Relaxed crystal structures

Pd2HfSn (Fm-3m), relaxed in r2SCAN:
{"group": "Fm-3m", "cell": {"a": 6.56}, "sites": [["Hf", "4a", 0, 0, 0], ["Sn", "4b", 0.5, 0.5, 0.5], ["Pd", "8c", 0.25, 0.25, 0.25]]}

Hf9Pd8Sn7 (F-43m), relaxed in r2SCAN:
{"group": "F-43m", "cell": {"a": 12.7}, "sites": [["Hf", "4a", 0, 0, 0], ["Sn", "4b", 0.5, 0.5, 0.5], ["Sn", "24g", 0.0019, 0.25, 0.25], ["Hf", "24f", 0.2536, 0, 0], ["Hf", "4c", 0.25, 0.25, 0.25], ["Hf", "4d", 0.75, 0.75, 0.75], ["Pd", "16e", 0.1206, 0.1206, 0.1206], ["Pd", "16e", 0.626, 0.626, 0.626]]}

Hf8Pd9Sn7 (F-43m), relaxed in r2SCAN:
{"group": "F-43m", "cell": {"a": 12.624}, "sites": [["Pd", "4a", 0, 0, 0], ["Sn", "4b", 0.5, 0.5, 0.5], ["Sn", "24g", -0.002, 0.25, 0.25], ["Hf", "24f", 0.2466, 0, 0], ["Hf", "4c", 0.25, 0.25, 0.25], ["Hf", "4d", 0.75, 0.75, 0.75], ["Pd", "16e", 0.1275, 0.1275, 0.1275], ["Pd", "16e", 0.6249, 0.6249, 0.6249]]}

Zr26Pd27Sn25 (R3), relaxed in r2SCAN:
{"group": "R3", "cell": {"a": 16.2, "c": 22.012}, "sites": [["Pd", "3a", 0, 0, 0], ["Sn", "9b", 0.2314, 0.9235, 0.0002], ["Sn", "9b", 0.4615, 0.8463, 0.0002], ["Sn", "9b", 0.9222, 0.6915, 0.0003], ["Sn", "9b", 0.6156, 0.4617, 0.0002], ["Sn", "3a", 0, 0, 0.5001], ["Sn", "9b", 0.2312, 0.9228, 0.5004], ["Sn", "9b", 0.4615, 0.846, 0.4995], ["Sn", "9b", 0.9226, 0.6917, 0.4997], ["Sn", "9b", 0.6152, 0.4621, 0.5], ["Pd", "3a", 0, 0, 0.1275], ["Pd", "9b", 0.2304, 0.923, 0.1249], ["Pd", "9b", 0.4615, 0.8462, 0.1251], ["Pd", "9b", 0.9233, 0.6928, 0.1249], ["Pd", "9b", 0.6155, 0.4616, 0.1254], ["Pd", "3a", 0, 0, 0.6251], ["Pd", "9b", 0.231, 0.9229, 0.625], ["Pd", "9b", 0.4643, 0.8498, 0.6242], ["Pd", "9b", 0.923, 0.6924, 0.625], ["Pd", "9b", 0.6154, 0.4614, 0.6251], ["Zr", "3a", 0, 0, 0.2499], ["Zr", "9b", 0.2308, 0.9229, 0.2499], ["Zr", "9b", 0.4614, 0.8462, 0.25], ["Zr", "9b", 0.9232, 0.6921, 0.25], ["Zr", "9b", 0.6164, 0.4595, 0.2514], ["Zr", "3a", 0, 0, 0.7503], ["Zr", "9b", 0.231, 0.9231, 0.75], ["Zr", "9b", 0.4594, 0.8431, 0.7486], ["Zr", "9b", 0.9229, 0.6922, 0.7502], ["Zr", "9b", 0.6153, 0.4615, 0.7502]]}

Zr8Pd9Sn7 (F-43m), relaxed in r2SCAN:
{"group": "F-43m", "cell": {"a": 12.691}, "sites": [["Pd", "4a", 0, 0, 0], ["Sn", "4b", 0.5, 0.5, 0.5], ["Sn", "24g", -0.0021, 0.25, 0.25], ["Zr", "24f", 0.2473, 0, 0], ["Zr", "4c", 0.25, 0.25, 0.25], ["Zr", "4d", 0.75, 0.75, 0.75], ["Pd", "16e", 0.1275, 0.1275, 0.1275], ["Pd", "16e", 0.6247, 0.6247, 0.6247]]}

Ti26Pd27Sn25 (R3), relaxed in r2SCAN:
{"group": "R3", "cell": {"a": 15.74, "c": 21.313}, "sites": [["Pd", "3a", 0, 0, 0], ["Sn", "9b", 0.2321, 0.9231, 0.004], ["Sn", "9b", 0.4613, 0.8459, 0.0035], ["Sn", "9b", 0.9218, 0.6909, 0.0044], ["Sn", "9b", 0.6153, 0.4613, 0.0043], ["Sn", "3a", 0, 0, 0.504], ["Sn", "9b", 0.2309, 0.9227, 0.5044], ["Sn", "9b", 0.4612, 0.8455, 0.5041], ["Sn", "9b", 0.9235, 0.6928, 0.5039], ["Sn", "9b", 0.6154, 0.462, 0.5026], ["Pd", "3a", 0, 0, 0.1275], ["Pd", "9b", 0.2308, 0.9224, 0.129], ["Pd", "9b", 0.4611, 0.846, 0.1289], ["Pd", "9b", 0.9231, 0.6918, 0.1294], ["Pd", "9b", 0.6155, 0.4615, 0.1296], ["Pd", "3a", 0, 0, 0.6293], ["Pd", "9b", 0.2309, 0.9235, 0.6294], ["Pd", "9b", 0.4641, 0.8495, 0.6294], ["Pd", "9b", 0.923, 0.6924, 0.6291], ["Pd", "9b", 0.6155, 0.4611, 0.628], ["Ti", "3a", 0, 0, 0.2513], ["Ti", "9b", 0.2306, 0.9226, 0.2538], ["Ti", "9b", 0.4611, 0.8461, 0.2541], ["Ti", "9b", 0.9228, 0.6915, 0.2543], ["Ti", "9b", 0.6165, 0.4593, 0.2569], ["Ti", "3a", 0, 0, 0.7548], ["Ti", "9b", 0.231, 0.9236, 0.7545], ["Ti", "9b", 0.4621, 0.8467, 0.7529], ["Ti", "9b", 0.9226, 0.6923, 0.7544], ["Ti", "9b", 0.6153, 0.4612, 0.7538]]}

Zr26Pd27Sn27 (F-43m), relaxed in r2SCAN:
{"group": "F-43m", "cell": {"a": 19.068}, "sites": [["Zr", "48h", 0.166, 0.166, -0.0008], ["Zr", "24f", 0.3333, 0, 0], ["Zr", "16e", 0.3339, 0.3339, 0.3339], ["Zr", "16e", 0.6666, 0.6666, 0.6666], ["Sn", "4b", 0.5, 0.5, 0.5], ["Sn", "48h", 0.1668, 0.1668, 0.4999], ["Sn", "24f", 0.1651, 0, 0], ["Sn", "16e", 0.8331, 0.8331, 0.8331], ["Sn", "16e", 0.1671, 0.1671, 0.1671], ["Pd", "4d", 0.75, 0.75, 0.75], ["Pd", "48h", 0.0833, 0.0833, 0.7497], ["Pd", "24g", 0.0834, 0.25, 0.25], ["Pd", "16e", 0.0841, 0.0841, 0.0841], ["Pd", "16e", 0.4166, 0.4166, 0.4166]]}

ScPdSn (F-43m), relaxed in r2SCAN:
{"group": "F-43m", "cell": {"a": 6.371}, "sites": [["Sc", "4a", 0, 0, 0], ["Sn", "4b", 0.5, 0.5, 0.5], ["Pd", "4c", 0.25, 0.25, 0.25]]}

UPdSn (F-43m), relaxed in r2SCAN:
{"group": "F-43m", "cell": {"a": 6.686}, "sites": [["U", "4a", 0, 0, 0], ["Sn", "4b", 0.5, 0.5, 0.5], ["Pd", "4c", 0.25, 0.25, 0.25]]}

ScPdSn (F-43m), relaxed in LDA:
{"group": "F-43m", "cell": {"a": 6.261}, "sites": [["Sc", "4a", 0, 0, 0], ["Sn", "4b", 0.5, 0.5, 0.5], ["Pd", "4c", 0.25, 0.25, 0.25]]}

ThPdSn (Pnma), relaxed in LDA:
{"group": "Pnma", "cell": {"a": 7.363, "b": 4.619, "c": 7.891}, "sites": [["Th", "4c", 0.0124, 0.25, 0.7028], ["Pd", "4c", 0.2997, 0.25, 0.4156], ["Sn", "4c", 0.1931, 0.25, 0.0888]]}

Th2Pd2Sn (P4/mbm), relaxed in LDA:
{"group": "P4/mbm", "cell": {"a": 7.699, "c": 3.826}, "sites": [["Th", "4h", 0.1766, 0.6766, 0.5], ["Pd", "4g", 0.3731, 0.8731, 0], ["Sn", "2a", 0, 0, 0]]}

Zr25Pd27Sn26 (R3), relaxed in r2SCAN:
{"group": "R3", "cell": {"a": 16.204, "c": 22.015}, "sites": [["Pd", "3a", 0, 0, 0], ["Zr", "9b", 0.231, 0.9239, -0.0001], ["Zr", "9b", 0.4619, 0.8464, -0.0006], ["Zr", "9b", 0.9221, 0.6927, 0.0002], ["Zr", "9b", 0.6149, 0.4612, -0.0006], ["Zr", "3a", 0, 0, 0.4994], ["Zr", "9b", 0.2306, 0.9231, 0.4995], ["Zr", "9b", 0.4604, 0.8447, 0.4997], ["Zr", "9b", 0.9237, 0.6927, 0.4995], ["Zr", "9b", 0.6155, 0.4624, 0.4987], ["Pd", "3a", 0, 0, 0.1249], ["Pd", "9b", 0.2306, 0.9224, 0.1246], ["Pd", "9b", 0.4615, 0.846, 0.1243], ["Pd", "9b", 0.9226, 0.6915, 0.1251], ["Pd", "9b", 0.6151, 0.4615, 0.1246], ["Pd", "3a", 0, 0, 0.6243], ["Pd", "9b", 0.2309, 0.9236, 0.6244], ["Pd", "9b", 0.4616, 0.8462, 0.6247], ["Pd", "9b", 0.9238, 0.6921, 0.6246], ["Pd", "9b", 0.6152, 0.4614, 0.6241], ["Sn", "3a", 0, 0, 0.249], ["Sn", "9b", 0.2303, 0.9227, 0.2495], ["Sn", "9b", 0.4615, 0.8462, 0.2495], ["Sn", "9b", 0.9224, 0.6915, 0.2497], ["Sn", "9b", 0.6157, 0.4608, 0.2502], ["Sn", "3a", 0, 0, 0.7491], ["Sn", "9b", 0.2308, 0.9237, 0.7497], ["Sn", "9b", 0.461, 0.845, 0.7492], ["Sn", "9b", 0.9232, 0.6924, 0.7495], ["Sn", "9b", 0.6154, 0.4615, 0.7492]]}

Ti25Pd27Sn26 (R3), relaxed in r2SCAN:
{"group": "R3", "cell": {"a": 15.739, "c": 21.384}, "sites": [["Pd", "3a", 0, 0, -0.006], ["Ti", "9b", 0.2307, 0.9226, -0.0056], ["Ti", "9b", 0.4613, 0.8468, -0.0045], ["Ti", "9b", 0.9234, 0.6914, -0.006], ["Ti", "9b", 0.6165, 0.4624, -0.0049], ["Ti", "3a", 0, 0, 0.4951], ["Ti", "9b", 0.2315, 0.9232, 0.4948], ["Ti", "9b", 0.4628, 0.8478, 0.494], ["Ti", "9b", 0.9223, 0.6924, 0.4941], ["Ti", "9b", 0.6158, 0.4614, 0.4948], ["Pd", "3a", 0, 0, 0.1267], ["Pd", "9b", 0.2294, 0.9228, 0.1193], ["Pd", "9b", 0.4614, 0.8463, 0.12], ["Pd", "9b", 0.9252, 0.6946, 0.1183], ["Pd", "9b", 0.6156, 0.462, 0.1206], ["Pd", "3a", 0, 0, 0.6201], ["Pd", "9b", 0.231, 0.9218, 0.6191], ["Pd", "9b", 0.4696, 0.8572, 0.6166], ["Pd", "9b", 0.9216, 0.6931, 0.6198], ["Pd", "9b", 0.6157, 0.4619, 0.6205], ["Sn", "3a", 0, 0, 0.2484], ["Sn", "9b", 0.2315, 0.9241, 0.2445], ["Sn", "9b", 0.4615, 0.846, 0.2448], ["Sn", "9b", 0.9281, 0.6987, 0.243], ["Sn", "9b", 0.6171, 0.4577, 0.2469], ["Sn", "3a", 0, 0, 0.7452], ["Sn", "9b", 0.2306, 0.9225, 0.7445], ["Sn", "9b", 0.4572, 0.8407, 0.7415], ["Sn", "9b", 0.9229, 0.6924, 0.7448], ["Sn", "9b", 0.6152, 0.4615, 0.7452]]}
